Relaxed structures: P-4m2 CdZnTe2(100) [zincblende (110)] on P-43m Cu3VSe4(110)

3 cells of CdZnTe2(100) on 2 of Cu3VSe4(110), with [011] along [1-10]; the film is strained by +2.2% and +0.4% in the plane and −0.7% along its normal. The learned potential PET-MAD placed the film on the substrate, for up to three pairs of terminations. DFT then relaxed up to 6 Å on each side of the interface, with the rest of the substrate held and the rest of the film rigid, and the same atoms of each slab alone.

The interface (15 Cd, 36 Cu, 48 Se, 30 Te, 12 V and 15 Zn atoms), relaxed in r2SCAN+rVV10:
156
Lattice="0 7.8438 0 -11.0929 0 0 0 0 60.48" pbc="T T F"
Se -6.983 0.018 7.668
Se -1.436 0.018 7.668
Cu -8.002 2.006 8.13
Cu -2.455 2.006 8.13
Se -9.63 5.954 9.526
Se -4.083 5.954 9.526
Cu -5.551 0.001 9.576
Cu -0.004 0.001 9.576
V -8.333 7.822 9.604
V -2.786 7.822 9.604
Se -9.715 1.976 9.652
Se -4.169 1.976 9.652
Cu -8.361 5.874 11.541
Cu -2.814 5.874 11.541
Se -6.966 7.818 11.512
Se -1.419 7.818 11.512
Cu -8.299 1.952 11.572
Cu -2.753 1.952 11.572
Se -6.965 3.928 11.607
Se -1.419 3.928 11.607
Se -9.678 2.002 13.523
Se -4.131 2.002 13.523
V -8.32 3.922 13.523
Cu -5.546 3.922 13.523
V -2.773 3.922 13.523
Cu 0 3.922 13.523
Se -9.678 5.842 13.523
Se -4.131 5.842 13.523
Se -6.962 3.922 15.443
Se -1.415 3.922 15.443
Se -6.962 0 15.524
Se -1.415 0 15.524
Cu -8.32 1.961 15.484
Cu -2.773 1.961 15.484
Cu -8.32 5.883 15.484
Cu -2.773 5.883 15.484
V -8.32 0 17.445
Cu -5.546 0 17.445
V -2.773 0 17.445
Cu 0 0 17.445
Se -9.678 1.92 17.445
Se -4.131 1.92 17.445
Se -9.678 5.923 17.445
Se -4.131 5.923 17.445
Se -6.962 0 19.365
Se -1.415 0 19.365
Cu -8.32 1.961 19.406
Cu -2.773 1.961 19.406
Se -6.962 3.922 19.446
Se -1.415 3.922 19.446
Cu -8.32 5.883 19.406
Cu -2.773 5.883 19.406
Se -9.678 2.002 21.367
Se -4.131 2.002 21.367
V -8.32 3.922 21.367
Cu -5.546 3.922 21.367
V -2.773 3.922 21.367
Cu 0 3.922 21.367
Se -9.678 5.842 21.367
Se -4.131 5.842 21.367
Cu -8.32 1.961 23.328
Cu -2.773 1.961 23.328
Se -6.962 3.922 23.287
Se -1.415 3.922 23.287
Cu -8.32 5.883 23.328
Cu -2.773 5.883 23.328
Se -6.962 0 23.368
Se -1.415 0 23.368
V -8.32 0 25.289
Cu -5.546 0 25.289
V -2.773 0 25.289
Cu 0 0 25.289
Se -9.678 1.92 25.289
Se -4.131 1.92 25.289
Se -9.678 5.923 25.289
Se -4.131 5.923 25.289
Se -6.913 3.736 27.122
Se -1.425 0.036 27.205
Cu -8.37 1.866 27.236
Cu -2.704 2.059 27.25
Se -1.34 4.032 27.204
Cu -8.148 5.779 27.152
Cu -2.802 5.91 27.234
Se -6.936 7.81 27.194
Cu -5.151 3.674 28.596
Se -9.737 2.073 29.141
V -8.18 3.735 29.138
Cu -10.9 4.147 29.073
V -2.536 4.14 29.246
Se -4.191 5.776 29.183
Se -9.218 5.844 29.273
Se -3.596 2.057 29.514
Se -1.105 4.976 30.852
Cu -4.718 3.73 30.967
Cu -7.833 5.454 31.115
Se -7.062 3.259 31.184
Te -10.97 1.546 32.578
Te -7.228 7.14 32.826
Zn -8.393 1.795 32.976
Zn -0.978 3.879 33.059
Te -3.706 4.283 33.169
Zn -4.804 6.575 33.591
Cd -0.699 0.305 34.933
Te -0.021 5.389 35.049
Cd -8.291 5.629 35.019
Te -7.511 2.893 35.202
Te -3.592 0.273 35.254
Cd -4.734 2.837 35.307
Te -10.989 1.691 37.282
Zn -0.834 4.213 37.302
Te -7.259 6.965 37.298
Zn -8.329 1.589 37.366
Te -3.531 4.348 37.363
Zn -4.564 6.812 37.361
Te -3.708 0.209 39.524
Cd -0.878 0.291 39.525
Te -7.406 2.824 39.524
Cd -4.576 2.905 39.525
Te -0.01 5.438 39.524
Cd -8.273 5.52 39.525
Zn -8.267 1.603 41.724
Te -10.949 1.733 41.724
Zn -0.872 4.218 41.724
Te -3.554 4.348 41.724
Zn -4.57 6.833 41.724
Te -7.251 6.963 41.724
Te -3.708 0.209 43.923
Cd -0.878 0.291 43.924
Te -7.406 2.824 43.923
Cd -4.576 2.905 43.924
Te -0.01 5.438 43.923
Cd -8.273 5.52 43.924
Zn -8.267 1.603 46.123
Te -10.949 1.733 46.123
Zn -0.872 4.218 46.123
Te -3.554 4.348 46.123
Zn -4.57 6.833 46.123
Te -7.251 6.963 46.123
Te -3.708 0.209 48.322
Cd -0.878 0.291 48.323
Te -7.406 2.824 48.322
Cd -4.576 2.905 48.323
Te -0.01 5.438 48.322
Cd -8.273 5.52 48.323
Te -10.947 1.743 50.521
Te -3.552 4.357 50.521
Te -7.249 6.972 50.521
Zn -8.257 1.622 50.561
Zn -0.862 4.237 50.561
Zn -4.559 6.851 50.561
Cd -4.85 2.524 52.141
Cd -8.548 5.138 52.141
Cd -1.153 7.753 52.141
Te -3.82 0.058 52.839
Te -7.518 2.672 52.839
Te -0.122 5.287 52.839

The strained slab of P-4m2 CdZnTe2(100) [zincblende (110)] alone (15 Cd, 30 Te and 15 Zn atoms), relaxed in r2SCAN+rVV10:
60
Lattice="0 7.8438 0 -11.0929 0 0 0 0 33.6" pbc="T T F"
Te -10.991 1.637 6.739
Te -3.593 4.253 6.739
Te -7.294 6.866 6.739
Zn -8.508 1.225 7.514
Zn -1.11 3.844 7.515
Zn -4.81 6.457 7.512
Cd -0.841 0.306 9.035
Cd -4.536 2.921 9.035
Cd -8.235 5.535 9.035
Te -3.673 0.222 9.221
Te -7.371 2.836 9.219
Te -11.067 5.451 9.22
Te -10.937 1.705 11.32
Te -3.542 4.319 11.32
Te -7.24 6.934 11.32
Zn -8.254 1.577 11.39
Zn -0.859 4.191 11.39
Zn -4.555 6.805 11.392
Te -3.673 0.207 13.546
Cd -0.843 0.289 13.546
Te -7.371 2.822 13.546
Cd -4.541 2.904 13.546
Te -11.068 5.437 13.546
Cd -8.239 5.518 13.546
Zn -8.232 1.602 15.745
Te -10.914 1.732 15.745
Zn -0.837 4.216 15.745
Te -3.519 4.346 15.745
Zn -4.535 6.831 15.745
Te -7.216 6.961 15.745
Te -3.673 0.207 17.945
Cd -0.843 0.289 17.945
Te -7.371 2.822 17.945
Cd -4.541 2.904 17.945
Te -11.068 5.437 17.945
Cd -8.239 5.518 17.945
Zn -8.232 1.602 20.144
Te -10.914 1.732 20.144
Zn -0.837 4.216 20.144
Te -3.519 4.346 20.144
Zn -4.535 6.831 20.144
Te -7.216 6.961 20.144
Te -3.673 0.207 22.343
Cd -0.843 0.289 22.344
Te -7.371 2.822 22.343
Cd -4.541 2.904 22.344
Te -11.068 5.437 22.343
Cd -8.239 5.518 22.344
Te -10.912 1.741 24.542
Te -3.517 4.356 24.542
Te -7.215 6.97 24.542
Zn -8.222 1.62 24.582
Zn -0.827 4.235 24.582
Zn -4.524 6.849 24.582
Cd -4.815 2.522 26.162
Cd -8.513 5.137 26.162
Cd -1.118 7.751 26.162
Te -3.785 0.056 26.861
Te -7.483 2.671 26.861
Te -0.087 5.285 26.861

The interface (15 Cd, 36 Cu, 48 Se, 30 Te, 12 V and 15 Zn atoms), relaxed in r2SCAN+rVV10:
156
Lattice="0 7.8438 0 -11.0929 0 0 0 0 60.48" pbc="T T F"
Se -6.983 0.018 7.569
Se -1.436 0.018 7.569
Cu -8.002 2.006 8.031
Cu -2.455 2.006 8.031
Se -9.63 5.954 9.427
Se -4.083 5.954 9.427
Cu -5.551 0.001 9.477
Cu -0.004 0.001 9.477
V -8.333 7.822 9.505
V -2.786 7.822 9.505
Se -9.715 1.976 9.553
Se -4.169 1.976 9.553
Cu -8.361 5.874 11.442
Cu -2.814 5.874 11.442
Se -6.966 7.818 11.413
Se -1.419 7.818 11.413
Cu -8.299 1.952 11.473
Cu -2.753 1.952 11.473
Se -6.965 3.928 11.508
Se -1.419 3.928 11.508
Se -9.678 2.002 13.424
Se -4.131 2.002 13.424
V -8.32 3.922 13.424
Cu -5.546 3.922 13.424
V -2.773 3.922 13.424
Cu 0 3.922 13.424
Se -9.678 5.842 13.424
Se -4.131 5.842 13.424
Se -6.962 3.922 15.344
Se -1.415 3.922 15.344
Se -6.962 0 15.425
Se -1.415 0 15.425
Cu -8.32 1.961 15.385
Cu -2.773 1.961 15.385
Cu -8.32 5.883 15.385
Cu -2.773 5.883 15.385
V -8.32 0 17.346
Cu -5.546 0 17.346
V -2.773 0 17.346
Cu 0 0 17.346
Se -9.678 1.92 17.346
Se -4.131 1.92 17.346
Se -9.678 5.923 17.346
Se -4.131 5.923 17.346
Se -6.962 0 19.266
Se -1.415 0 19.266
Cu -8.32 1.961 19.307
Cu -2.773 1.961 19.307
Se -6.962 3.922 19.347
Se -1.415 3.922 19.347
Cu -8.32 5.883 19.307
Cu -2.773 5.883 19.307
Se -9.678 2.002 21.268
Se -4.131 2.002 21.268
V -8.32 3.922 21.268
Cu -5.546 3.922 21.268
V -2.773 3.922 21.268
Cu 0 3.922 21.268
Se -9.678 5.842 21.268
Se -4.131 5.842 21.268
Cu -8.32 1.961 23.229
Cu -2.773 1.961 23.229
Se -6.962 3.922 23.188
Se -1.415 3.922 23.188
Cu -8.32 5.883 23.229
Cu -2.773 5.883 23.229
Se -6.962 0 23.269
Se -1.415 0 23.269
V -8.32 0 25.19
Cu -5.546 0 25.19
V -2.773 0 25.19
Cu 0 0 25.19
Se -9.678 1.92 25.19
Se -4.131 1.92 25.19
Se -9.678 5.923 25.19
Se -4.131 5.923 25.19
Se -6.965 0.035 27.105
Cu -2.826 1.877 27.145
Cu -8.233 2.058 27.128
Se -1.363 3.755 27.058
Se -6.905 4.039 27.087
Cu -2.619 5.791 27.066
Cu -8.357 5.926 27.135
Se -1.392 7.817 27.096
Cu -10.847 3.7 28.732
V -2.656 3.761 29.035
Cu -5.378 4.141 28.963
Se -4.194 2.074 29.061
V -8.124 4.146 29.118
Se -9.756 5.797 29.065
Se -3.715 5.861 29.185
Se -9.175 2.05 29.381
Se -6.714 4.952 30.721
Se -1.42 3.329 31.006
Cu -10.123 3.568 31.028
Cu -2.359 5.458 31.042
Te -5.583 1.319 32.672
Cd -2.861 1.81 32.912
Te -1.871 6.962 32.95
Cd -6.402 3.891 33.164
Te -9.235 4.169 33.257
Cd -10.283 6.685 33.477
Zn -6.229 0.386 35.016
Te -1.757 3.135 35.141
Zn -2.69 5.648 35.139
Te -5.354 5.671 35.07
Te -8.985 0.564 35.168
Zn -10.214 2.947 35.315
Te -5.532 1.557 37.313
Cd -6.348 4.273 37.313
Te -1.801 6.835 37.343
Cd -10.054 6.909 37.325
Cd -2.722 1.67 37.351
Te -9.196 4.215 37.4
Zn -6.38 0.359 39.535
Te -9.062 0.489 39.535
Zn -10.078 2.973 39.535
Te -1.667 3.103 39.535
Zn -2.683 5.588 39.535
Te -5.365 5.718 39.535
Te -5.519 1.579 41.734
Cd -2.689 1.661 41.734
Te -9.216 4.194 41.734
Cd -6.386 4.276 41.734
Te -1.821 6.808 41.734
Cd -10.084 6.89 41.734
Zn -6.38 0.359 43.933
Te -9.062 0.489 43.934
Zn -10.078 2.973 43.933
Te -1.667 3.103 43.934
Zn -2.683 5.588 43.933
Te -5.365 5.718 43.934
Te -5.519 1.579 46.133
Cd -2.689 1.661 46.133
Te -9.216 4.194 46.133
Cd -6.386 4.276 46.133
Te -1.821 6.808 46.133
Cd -10.084 6.89 46.133
Zn -6.38 0.359 48.332
Te -9.062 0.489 48.333
Zn -10.078 2.973 48.332
Te -1.667 3.103 48.333
Zn -2.683 5.588 48.332
Te -5.365 5.718 48.333
Te -5.489 1.627 50.48
Te -9.187 4.242 50.48
Te -1.792 6.856 50.48
Cd -2.65 1.719 50.624
Cd -6.348 4.334 50.624
Cd -10.045 6.948 50.624
Zn -6.63 0.013 52.179
Zn -10.328 2.627 52.179
Zn -2.933 5.242 52.179
Te -9.117 0.417 52.94
Te -1.721 3.032 52.94
Te -5.419 5.647 52.94

The strained slab of P-4m2 CdZnTe2(100) [zincblende (110)] alone (15 Cd, 30 Te and 15 Zn atoms), relaxed in r2SCAN+rVV10:
60
Lattice="0 7.8438 0 -11.0929 0 0 0 0 33.6" pbc="T T F"
Te -5.611 1.442 6.742
Te -9.308 4.058 6.742
Te -1.916 6.671 6.744
Cd -2.948 1.287 7.452
Cd -6.646 3.901 7.451
Cd -10.345 6.515 7.452
Zn -6.358 0.378 9.011
Zn -10.057 2.993 9.011
Zn -2.662 5.607 9.013
Te -9.045 0.502 9.075
Te -1.653 3.115 9.076
Te -5.35 5.73 9.073
Te -5.503 1.587 11.245
Te -9.198 4.202 11.246
Te -1.804 6.816 11.246
Cd -2.669 1.669 11.29
Cd -6.365 4.285 11.288
Cd -10.063 6.899 11.289
Zn -6.351 0.381 13.453
Te -9.033 0.511 13.454
Zn -10.049 2.995 13.453
Te -1.638 3.125 13.454
Zn -2.654 5.61 13.453
Te -5.336 5.74 13.454
Te -5.49 1.601 15.653
Cd -2.66 1.683 15.653
Te -9.187 4.215 15.653
Cd -6.358 4.297 15.653
Te -1.792 6.83 15.653
Cd -10.055 6.912 15.653
Zn -6.351 0.381 17.852
Te -9.033 0.511 17.852
Zn -10.049 2.995 17.852
Te -1.638 3.125 17.852
Zn -2.654 5.61 17.852
Te -5.336 5.74 17.852
Te -5.49 1.601 20.052
Cd -2.66 1.683 20.052
Te -9.187 4.215 20.052
Cd -6.358 4.297 20.052
Te -1.792 6.83 20.052
Cd -10.055 6.912 20.052
Zn -6.351 0.381 22.251
Te -9.033 0.511 22.251
Zn -10.049 2.995 22.251
Te -1.638 3.125 22.251
Zn -2.654 5.61 22.251
Te -5.336 5.74 22.251
Te -5.46 1.649 24.399
Te -9.158 4.264 24.399
Te -1.763 6.878 24.399
Cd -2.621 1.741 24.543
Cd -6.319 4.355 24.543
Cd -10.017 6.97 24.543
Zn -6.601 0.034 26.098
Zn -10.299 2.649 26.098
Zn -2.904 5.264 26.098
Te -9.088 0.439 26.858
Te -1.692 3.054 26.858
Te -5.39 5.668 26.858
